Relaxed surfaces of PtNb2Te6 (C2/m)

Miller indices refer to the conventional cell with roughly a = 14.3 Å, b = 3.6 Å, c = 11.5 Å, beta = 119.4°. A slab's termination, or an adsorbate's site, needn't be the most stable one. Unless it was free, the lattice is the bulk crystal's, which may come from another functional.

A (20-1) slab (4 Nb, 2 Pt and 12 Te atoms), relaxed in r2SCAN+D4:
18
Lattice="3.5828 0 0 1.7914 10.1477 0 0 0 25.8033" pbc="T T F"
Te 3.583 9.717 7.371
Te 1.791 3.209 7.891
Te 3.583 6.367 8.029
Nb 1.791 8.329 9.048
Pt 1.791 1.122 9.487
Nb 3.583 4.072 9.892
Te 1.791 6.03 10.931
Te 3.583 9.167 11.059
Te 1.791 2.709 11.574
Te 3.583 0.627 14.23
Te 3.583 4.317 14.744
Te 1.791 7.454 14.873
Nb 3.583 9.411 15.912
Pt 3.583 2.213 16.316
Nb 1.791 5.155 16.755
Te 3.583 7.117 17.775
Te 3.583 0.127 17.913
Te 3.583 3.766 18.433

A (40-3) slab (8 Nb, 4 Pt and 24 Te atoms), relaxed in r2SCAN+D4:
36
Lattice="3.5828 0 0 1.7914 22.4761 0 0 0 28.3666" pbc="T T F"
Te 3.583 7.942 7.492
Te 3.583 4.246 8.015
Te 3.583 11.425 8.951
Nb 1.791 9.321 9.169
Te 3.583 1.213 9.623
Pt 3.583 6.336 9.603
Nb 1.791 3.389 10.016
Te 3.583 20.615 10.435
Te 3.583 8.463 11.147
Te 3.583 16.958 11.06
Te 3.583 4.774 11.706
Nb 1.791 22.05 12.079
Te 1.791 1.752 12.496
Pt 3.583 19.1 12.584
Te 3.583 13.961 12.751
Nb 1.791 16.144 13.081
Te 1.791 10.962 13.646
Te 3.583 21.248 14.088
Te 1.791 7.292 14.279
Te 3.583 17.577 14.72
Nb 3.583 12.395 15.285
Te 1.791 14.578 15.616
Pt 1.791 9.439 15.783
Te 1.791 4.311 15.871
Nb 3.583 6.489 16.287
Te 3.583 1.289 16.661
Te 1.791 20.076 17.22
Te 1.791 11.581 17.307
Te 1.791 7.925 17.932
Nb 1.791 2.674 18.35
Te 3.583 4.85 18.743
Pt 1.791 22.203 18.764
Nb 3.583 19.218 19.198
Te 1.791 17.114 19.415
Te 3.583 1.818 20.352
Te 1.791 20.597 20.875
